Relaxed structures: P42/mnm MoO2(101) on I4/mcm W2B(101)

3 cells of MoO2(101) on 4 of W2B(101), with [10-1] along [010]; the film is strained by −0.9% and −1.2% in the plane and +1.0% along its normal. The learned potential PET-MAD placed the film on the substrate, for up to three pairs of terminations. DFT then relaxed up to 6 Å on each side of the interface, with the rest of the substrate held and the rest of the film rigid, and the same atoms of each slab alone.

The interface (28 B, 30 Mo, 60 O and 56 W atoms), relaxed in r2SCAN+rVV10:
174
Lattice="-3.3506 4.4143 0 -11.6313 -8.8286 0 0 0 38.4" pbc="T T F"
W -13.93 -4.921 7.442
W -9.347 -4.921 7.442
W -8.115 -0.507 7.442
W -3.532 -0.507 7.442
B -9.508 -7.204 7.551
B -8.275 -2.789 7.551
B -3.692 -2.789 7.551
B -2.46 1.625 7.551
W -11.761 -6.675 7.838
W -10.529 -2.26 7.838
W -5.946 -2.26 7.838
W -4.713 2.154 7.838
W -11.764 -4.295 8.992
W -7.181 -4.295 8.992
W -5.949 0.12 8.992
W -1.365 0.12 8.992
B -10.706 -8.083 9.417
B -9.473 -3.669 9.417
B -4.89 -3.669 9.417
B -3.658 0.745 9.417
W -9.537 -6.046 9.675
W -8.304 -1.631 9.675
W -3.721 -1.631 9.675
W -2.489 2.783 9.675
W -11.856 -6.682 10.891
W -10.623 -2.268 10.891
W -6.04 -2.268 10.891
W -4.807 2.146 10.891
B -10.701 -4.63 11.166
B -6.118 -4.63 11.166
B -4.886 -0.216 11.166
B -0.302 -0.216 11.166
W -12.975 -4.064 11.462
W -8.392 -4.064 11.462
W -7.16 0.35 11.462
W -2.577 0.35 11.462
W -9.609 -6.11 12.689
W -8.377 -1.695 12.689
W -3.793 -1.695 12.689
W -2.561 2.719 12.689
B -11.901 -5.554 12.977
B -7.317 -5.554 12.977
B -6.085 -1.14 12.977
B -1.502 -1.14 12.977
W -11.982 -7.911 13.265
W -10.749 -3.496 13.265
W -6.166 -3.496 13.265
W -4.934 0.918 13.265
W -13.049 -4.077 14.498
W -8.472 -4.13 14.519
W -7.246 0.269 14.495
W -2.654 0.308 14.496
B -13.084 -6.423 14.69
B -2.71 -2.049 14.726
B -8.509 -6.45 14.764
B -7.316 -2.082 14.824
W -10.812 -5.909 15.095
W -9.605 -1.503 15.1
W -5.012 -1.535 15.091
W -3.759 2.909 15.078
W -12.141 -7.936 16.233
W -5.034 0.856 16.207
W -6.23 -3.569 16.297
W -10.874 -3.533 16.309
B -8.533 -2.972 16.585
B -4.018 -3.023 16.642
B -9.847 -7.427 16.657
B -2.809 1.38 16.685
W -13.194 -5.391 16.83
W -8.641 -5.361 16.932
W -2.789 -0.992 16.87
W -7.331 -0.941 16.949
B -14.286 -3.9 18.078
B -3.783 0.644 18.149
W -3.847 2.942 18.135
W -9.626 -1.628 18.23
W -10.986 -5.993 18.261
B -9.859 -3.941 18.324
W -5.015 -1.497 18.291
B -5.09 -3.836 18.407
W -7.482 -3.404 18.625
W -6.119 1.103 18.556
W -12.134 -3.368 18.747
W -1.616 1.058 18.652
O -12 -6.747 19.998
O -4.611 -0.895 20.157
O -13.248 -4.215 20.264
O -9.611 -1.447 20.282
O -8.176 -3.893 20.384
O -5.774 1.629 20.378
Mo -8.183 -5.832 20.52
Mo -3.84 1.006 20.465
Mo -4.376 -2.804 20.619
Mo -0.242 0.04 20.558
Mo -11.459 -4.897 20.687
Mo -7.854 -1.932 20.765
O -2.164 0.11 21.358
O -3.313 2.675 21.432
O -9.864 -5.796 21.52
O -11.079 -3.171 21.543
O -6.105 -2.824 21.506
O -7.257 -0.255 21.478
O -12.386 -5.574 22.506
O -4.626 0.371 22.53
O -11.177 -8.117 22.571
O -7.292 -5.188 22.601
O -8.515 -2.6 22.57
O -3.51 -2.213 22.56
Mo -2.919 -0.487 23.235
Mo -10.676 -6.396 23.293
Mo -6.796 -3.461 23.292
Mo -10.351 -2.627 23.322
Mo -6.426 0.319 23.266
Mo -2.574 3.238 23.271
O -2.476 1.341 23.837
O -4.467 3.313 23.828
O -10.256 -4.541 23.862
O -12.221 -2.557 23.873
O -6.361 -1.583 23.853
O -8.337 0.375 23.854
O -11.734 -6.613 24.946
O -13.694 -4.626 24.929
O -7.85 -3.662 24.947
O -3.969 -0.707 24.926
O -5.942 1.266 24.938
O -9.822 -1.676 24.973
Mo -9.951 -7.243 25.504
Mo -6.074 -4.3 25.504
Mo -9.686 -3.565 25.503
Mo -2.197 -1.357 25.504
Mo -5.809 -0.622 25.503
Mo -1.932 2.321 25.503
O -11.544 -3.589 26.248
O -7.667 -0.646 26.248
O -3.79 2.297 26.248
O -9.431 -5.463 26.25
O -5.554 -2.521 26.25
O -1.677 0.422 26.25
O -10.697 -7.834 27.29
O -12.797 -5.949 27.292
O -6.82 -4.891 27.29
O -8.92 -3.006 27.292
O -2.943 -1.948 27.29
O -5.043 -0.063 27.292
Mo -8.615 -4.874 28.06
Mo -12.332 -4.214 28.059
Mo -4.738 -1.931 28.06
Mo -8.455 -1.271 28.059
Mo -0.861 1.012 28.06
Mo -4.578 1.672 28.059
O -10.493 -4.792 28.624
O -11.906 -2.384 28.622
O -6.616 -1.849 28.624
O -8.029 0.559 28.622
O -2.739 1.094 28.624
O -4.152 3.501 28.622
O -11.914 -6.907 29.785
O -13.362 -4.525 29.781
O -8.037 -3.964 29.785
O -9.485 -1.582 29.781
O -4.16 -1.021 29.785
O -5.608 1.361 29.781
Mo -8.091 -5.917 30.247
Mo -11.464 -4.999 30.248
Mo -4.213 -2.974 30.247
Mo -7.587 -2.056 30.248
Mo -0.336 -0.031 30.247
Mo -3.71 0.886 30.248
O -9.766 -5.686 31
O -11.237 -3.326 30.999
O -5.889 -2.743 31
O -7.36 -0.383 30.999
O -2.012 0.2 31
O -3.482 2.56 30.999

The strained slab of P42/mnm MoO2(101) alone (30 Mo and 60 O atoms), relaxed in r2SCAN+rVV10:
90
Lattice="-3.3506 4.4143 0 -11.6313 -8.8286 0 0 0 24" pbc="T T F"
O -11.732 -6.768 6.648
O -13.276 -4.461 6.646
O -7.854 -3.825 6.648
O -9.398 -1.518 6.646
O -3.978 -0.882 6.648
O -5.521 1.425 6.646
Mo -11.717 -8.536 7.189
Mo -7.839 -5.593 7.189
Mo -11.577 -4.95 7.189
Mo -3.962 -2.65 7.188
Mo -7.7 -2.007 7.189
Mo -3.823 0.935 7.189
O -9.617 -5.779 7.856
O -10.919 -3.289 7.857
O -5.74 -2.836 7.856
O -7.042 -0.346 7.857
O -1.863 0.107 7.856
O -3.165 2.597 7.857
O -10.936 -8.104 8.927
O -12.203 -5.587 8.927
O -7.059 -5.161 8.927
O -8.325 -2.644 8.927
O -3.182 -2.218 8.927
O -4.448 0.299 8.927
Mo -10.435 -6.335 9.698
Mo -14.041 -5.593 9.698
Mo -6.558 -3.392 9.698
Mo -10.164 -2.65 9.698
Mo -2.681 -0.449 9.698
Mo -6.287 0.293 9.698
O -10.031 -4.538 10.259
O -12.003 -2.556 10.26
O -6.154 -1.595 10.259
O -8.126 0.387 10.26
O -2.277 1.348 10.259
O -4.249 3.33 10.26
O -11.531 -6.592 11.33
O -13.499 -4.607 11.331
O -7.654 -3.649 11.33
O -9.622 -1.664 11.331
O -3.777 -0.706 11.33
O -5.745 1.279 11.331
Mo -9.752 -7.227 11.909
Mo -13.364 -6.492 11.907
Mo -5.874 -4.284 11.909
Mo -9.486 -3.549 11.907
Mo -1.997 -1.341 11.909
Mo -5.609 -0.606 11.907
O -9.232 -5.448 12.655
O -11.345 -3.573 12.653
O -5.355 -2.505 12.655
O -7.468 -0.63 12.653
O -1.478 0.438 12.655
O -3.59 2.312 12.653
O -10.497 -7.818 13.695
O -12.598 -5.933 13.697
O -6.62 -4.875 13.695
O -8.72 -2.99 13.697
O -2.743 -1.932 13.695
O -4.843 -0.047 13.697
Mo -12.293 -7.801 14.465
Mo -8.415 -4.858 14.465
Mo -12.133 -4.198 14.464
Mo -4.538 -1.915 14.465
Mo -8.255 -1.255 14.464
Mo -4.378 1.688 14.464
O -10.294 -4.776 15.028
O -11.707 -2.369 15.027
O -6.417 -1.834 15.028
O -7.83 0.574 15.027
O -2.54 1.109 15.028
O -3.953 3.517 15.027
O -11.714 -6.891 16.189
O -13.163 -4.509 16.186
O -7.837 -3.948 16.189
O -9.285 -1.566 16.186
O -3.96 -1.005 16.189
O -5.408 1.377 16.186
Mo -7.891 -5.901 16.652
Mo -11.265 -4.984 16.653
Mo -4.014 -2.958 16.652
Mo -7.388 -2.041 16.653
Mo -0.137 -0.015 16.652
Mo -3.511 0.902 16.653
O -9.567 -5.67 17.405
O -11.037 -3.31 17.404
O -5.69 -2.728 17.405
O -7.16 -0.367 17.404
O -1.812 0.215 17.405
O -3.283 2.576 17.404
